Relaxed structures: Fm-3m Al(111) on I-42d CuBSe2(110)

16 cells of Al(111) on 3 of CuBSe2(110), with [2-1-1] along [001]; the film is strained by −0.6% and −1.0% in the plane and +0.8% along its normal. The learned potential PET-MAD placed the film on the substrate, for up to three pairs of terminations. DFT then relaxed up to 6 Å on each side of the interface, with the rest of the substrate held and the rest of the film rigid, and the same atoms of each slab alone.

The interface (Al96B30Cu30Se60), relaxed in r2SCAN+rVV10:
216
Lattice="-7.6281 5.8993 0 -3.0293 -11.7986 0 0 0 44.8" pbc="T T F"
Se -3.896 -10.848 6.772
Se -5.428 -4.949 6.772
Se -6.962 0.95 6.772
Se -9.337 -2.504 7.426
Se -3.241 -2.504 7.426
Se -4.774 3.395 7.426
Cu -7.231 -6.086 7.703
Cu -8.764 -0.186 7.703
Cu -2.669 -0.186 7.703
B -3.562 -9.237 7.771
B -5.095 -3.338 7.771
B -6.628 2.562 7.771
Cu -3.158 -11.577 8.936
Cu -4.691 -5.678 8.936
Cu -6.224 0.221 8.936
Se -4.788 -8.182 8.967
Se -6.321 -2.283 8.967
Se -7.854 3.617 8.967
B -6.765 -8.861 9.146
B -8.298 -2.961 9.146
B -2.203 -2.961 9.146
Se -8.476 -5.032 9.354
Se -2.381 -5.032 9.354
Se -3.914 0.868 9.354
Se -7.658 -7.98 10.846
Se -9.191 -2.08 10.846
Se -3.096 -2.081 10.846
Cu -3.761 -8.837 11.028
B -7.617 -5.904 11.026
B -1.522 -5.904 11.026
Cu -5.294 -2.938 11.028
B -3.055 -0.005 11.026
Cu -6.827 2.962 11.028
Se -5.625 -5.293 11.161
Se -7.158 0.606 11.161
Se -1.063 0.606 11.161
Se -8.669 -5.298 12.705
Se -2.573 -5.298 12.705
Se -4.106 0.601 12.705
B -4.562 -5.899 12.877
Cu -8.376 -2.95 12.877
Cu -2.281 -2.95 12.877
B -6.095 0 12.877
B 0 0 12.877
Cu -3.814 2.95 12.877
Se -4.644 -7.976 13.049
Se -6.177 -2.076 13.049
Se -7.71 3.823 13.049
Se -3.878 -10.925 14.569
Se -5.411 -5.026 14.569
Se -6.944 0.874 14.569
B -3.796 -8.849 14.741
Cu -7.61 -5.899 14.741
Cu -1.515 -5.899 14.741
B -5.329 -2.95 14.741
Cu -3.048 0 14.741
B -6.862 2.95 14.741
Se -9.435 -2.348 14.913
Se -3.34 -2.348 14.913
Se -4.873 3.551 14.913
Se -4.854 -8.248 16.433
Se -6.388 -2.348 16.433
Se -7.92 3.551 16.433
Cu -4.562 -5.899 16.605
B -8.376 -2.95 16.605
B -2.281 -2.95 16.605
Cu -6.095 0 16.605
Cu 0 0 16.605
B -3.814 2.95 16.605
Se -8.458 -5.026 16.777
Se -2.363 -5.026 16.777
Se -3.896 0.873 16.777
Se -7.692 -7.976 18.298
Se -9.225 -2.076 18.298
Se -3.129 -2.076 18.298
Cu -3.796 -8.849 18.47
B -7.61 -5.899 18.47
B -1.515 -5.899 18.47
Cu -5.329 -2.95 18.47
B -3.048 0 18.47
Cu -6.862 2.95 18.47
Se -5.621 -5.298 18.642
Se -7.154 0.601 18.642
Se -1.059 0.601 18.642
Se -8.684 -5.291 20.129
Se -2.591 -5.263 20.132
Se -4.105 0.62 20.152
B -4.57 -5.91 20.347
Cu -8.364 -2.953 20.309
B -0.006 -0.024 20.343
Cu -2.321 -2.91 20.378
B -6.083 -0.004 20.354
Cu -3.86 2.973 20.377
Se -4.666 -7.99 20.468
Se -6.175 -2.078 20.488
Se -7.721 3.794 20.505
Cu -9.019 -0.033 22.008
Se -3.795 -10.968 22.073
B -3.742 -8.873 22.107
Cu -7.605 -5.867 22.122
Se -5.414 -5.026 22.063
Cu -2.977 0 22.117
Se -6.84 0.844 22.121
B -5.343 -2.94 22.185
B -6.866 2.935 22.205
Se -9.441 -2.322 22.306
Se -3.401 -2.317 22.41
Se -4.914 3.626 22.402
Se -4.809 -8.248 23.765
Se -6.487 -2.312 23.834
Se -8.04 3.432 23.892
B -6.814 -8.762 24.049
Se -2.326 -5.156 24.006
B -2.436 -3.131 24.045
B -8.496 -2.956 24.016
Se -8.52 -4.999 24.107
Cu -4.548 -5.931 24.209
Se -3.697 0.984 24.152
Cu -5.904 0.146 24.575
Cu -7.666 5.727 24.631
Al -6.942 -7.694 26.066
Al -3.316 -3.007 26.121
Al -8.969 -2.376 26.127
Al -4.086 -7.953 26.378
Al -2.358 -5.742 26.439
Al -6.075 -2.809 26.38
Al -5.142 -5.364 26.537
Al -7.827 -5.074 26.491
Al -2.752 1.609 26.519
Al -8.216 2.395 26.512
Al -3.031 -10.475 26.596
Al -1.633 -0.882 26.579
Al -4.461 -0.595 26.601
Al -7.259 -0.218 26.596
Al -5.576 1.958 26.583
Al -6.525 4.557 26.644
Al -2.179 -4.115 28.749
Al -7.697 -3.359 28.748
Al -2.81 -8.879 28.848
Al -5.577 -8.52 28.782
Al -3.862 -6.329 28.793
Al -6.618 -5.961 28.838
Al -9.371 -5.58 28.844
Al -4.913 -3.739 28.836
Al -8.753 -0.82 28.837
Al -4.258 1.026 28.844
Al -3.199 -1.58 28.871
Al -5.971 -1.196 28.861
Al -1.495 0.687 28.882
Al -7.024 1.401 28.886
Al -5.262 3.62 28.893
Al -8.054 3.985 28.882
Al -4.294 -9.526 31.183
Al -2.583 -7.314 31.183
Al -5.345 -6.945 31.183
Al -8.108 -6.576 31.183
Al -3.635 -4.733 31.183
Al -6.397 -4.364 31.183
Al -9.159 -3.995 31.183
Al -1.924 -2.52 31.183
Al -4.686 -2.152 31.183
Al -7.449 -1.783 31.183
Al -0.213 -0.308 31.183
Al -2.975 0.06 31.183
Al -5.738 0.429 31.183
Al -8.5 0.798 31.183
Al -4.027 2.641 31.183
Al -6.789 3.01 31.183
Al -3.022 -10.509 33.498
Al -4.074 -7.928 33.498
Al -6.836 -7.559 33.498
Al -2.363 -5.716 33.498
Al -5.126 -5.347 33.498
Al -7.888 -4.979 33.498
Al -3.415 -3.135 33.498
Al -6.177 -2.766 33.498
Al -8.94 -2.398 33.498
Al -1.704 -0.923 33.498
Al -4.466 -0.554 33.498
Al -7.229 -0.185 33.498
Al -2.756 1.658 33.498
Al -5.518 2.027 33.498
Al -8.28 2.395 33.498
Al -6.57 4.608 33.498
Al -2.799 -8.917 35.806
Al -5.561 -8.548 35.806
Al -3.85 -6.336 35.806
Al -6.613 -5.967 35.806
Al -9.375 -5.599 35.806
Al -2.139 -4.124 35.806
Al -4.902 -3.755 35.806
Al -7.664 -3.386 35.806
Al -3.191 -1.543 35.806
Al -5.954 -1.174 35.806
Al -8.716 -0.806 35.806
Al -1.48 0.669 35.806
Al -4.243 1.038 35.806
Al -7.005 1.407 35.806
Al -5.294 3.619 35.806
Al -8.057 3.988 35.806
Al -4.293 -9.537 38.135
Al -2.582 -7.325 38.135
Al -5.344 -6.956 38.135
Al -8.107 -6.588 38.135
Al -3.633 -4.744 38.135
Al -6.396 -4.375 38.135
Al -9.158 -4.007 38.135
Al -1.922 -2.532 38.135
Al -4.685 -2.163 38.135
Al -7.447 -1.795 38.135
Al -0.212 -0.32 38.135
Al -2.974 0.049 38.135
Al -5.736 0.418 38.135
Al -8.499 0.787 38.135
Al -4.026 2.63 38.135
Al -6.788 2.999 38.135

The strained slab of Fm-3m Al(111) alone (Al96), relaxed in r2SCAN+rVV10:
96
Lattice="-7.6281 5.8993 0 -3.0293 -11.7986 0 0 0 25.6" pbc="T T F"
Al -3.019 -10.497 7.005
Al -4.071 -7.916 7.005
Al -6.834 -7.548 7.005
Al -2.36 -5.704 7.005
Al -5.123 -5.335 7.005
Al -7.885 -4.967 7.005
Al -3.412 -3.123 7.005
Al -6.174 -2.754 7.005
Al -8.937 -2.386 7.005
Al -1.701 -0.911 7.005
Al -4.463 -0.542 7.005
Al -7.226 -0.173 7.005
Al -2.753 1.67 7.005
Al -5.515 2.039 7.005
Al -8.278 2.408 7.005
Al -6.567 4.62 7.005
Al -2.799 -8.901 9.334
Al -5.561 -8.533 9.334
Al -3.851 -6.32 9.334
Al -6.613 -5.952 9.334
Al -9.376 -5.583 9.334
Al -2.14 -4.108 9.334
Al -4.902 -3.739 9.334
Al -7.665 -3.371 9.334
Al -3.191 -1.527 9.334
Al -5.954 -1.158 9.334
Al -8.716 -0.79 9.334
Al -1.481 0.685 9.334
Al -4.243 1.054 9.334
Al -7.005 1.423 9.334
Al -5.295 3.635 9.334
Al -8.057 4.004 9.334
Al -4.292 -9.517 11.643
Al -2.581 -7.305 11.643
Al -5.343 -6.936 11.643
Al -8.106 -6.567 11.643
Al -3.633 -4.724 11.643
Al -6.395 -4.355 11.643
Al -9.157 -3.987 11.643
Al -1.922 -2.512 11.643
Al -4.684 -2.143 11.643
Al -7.447 -1.774 11.643
Al -0.211 -0.299 11.643
Al -2.973 0.069 11.643
Al -5.736 0.438 11.643
Al -8.498 0.807 11.643
Al -4.025 2.65 11.643
Al -6.787 3.019 11.643
Al -3.021 -10.5 13.958
Al -4.072 -7.919 13.958
Al -6.835 -7.551 13.958
Al -2.361 -5.707 13.958
Al -5.124 -5.338 13.958
Al -7.886 -4.97 13.958
Al -3.413 -3.126 13.958
Al -6.175 -2.757 13.958
Al -8.938 -2.389 13.958
Al -1.702 -0.914 13.958
Al -4.465 -0.545 13.958
Al -7.227 -0.177 13.958
Al -2.754 1.667 13.958
Al -5.516 2.036 13.958
Al -8.278 2.404 13.958
Al -6.568 4.617 13.958
Al -2.797 -8.908 16.266
Al -5.559 -8.54 16.266
Al -3.848 -6.327 16.266
Al -6.611 -5.959 16.266
Al -9.373 -5.59 16.266
Al -2.137 -4.115 16.266
Al -4.9 -3.746 16.266
Al -7.662 -3.378 16.266
Al -3.189 -1.534 16.266
Al -5.952 -1.165 16.266
Al -8.714 -0.797 16.266
Al -1.478 0.678 16.266
Al -4.241 1.047 16.266
Al -7.003 1.415 16.266
Al -5.292 3.628 16.266
Al -8.055 3.996 16.266
Al -4.29 -9.528 18.595
Al -2.58 -7.316 18.595
Al -5.342 -6.947 18.595
Al -8.105 -6.579 18.595
Al -3.631 -4.735 18.595
Al -6.394 -4.367 18.595
Al -9.156 -3.998 18.595
Al -1.92 -2.523 18.595
Al -4.683 -2.154 18.595
Al -7.445 -1.786 18.595
Al -0.21 -0.311 18.595
Al -2.972 0.058 18.595
Al -5.734 0.427 18.595
Al -8.497 0.795 18.595
Al -4.024 2.639 18.595
Al -6.786 3.007 18.595
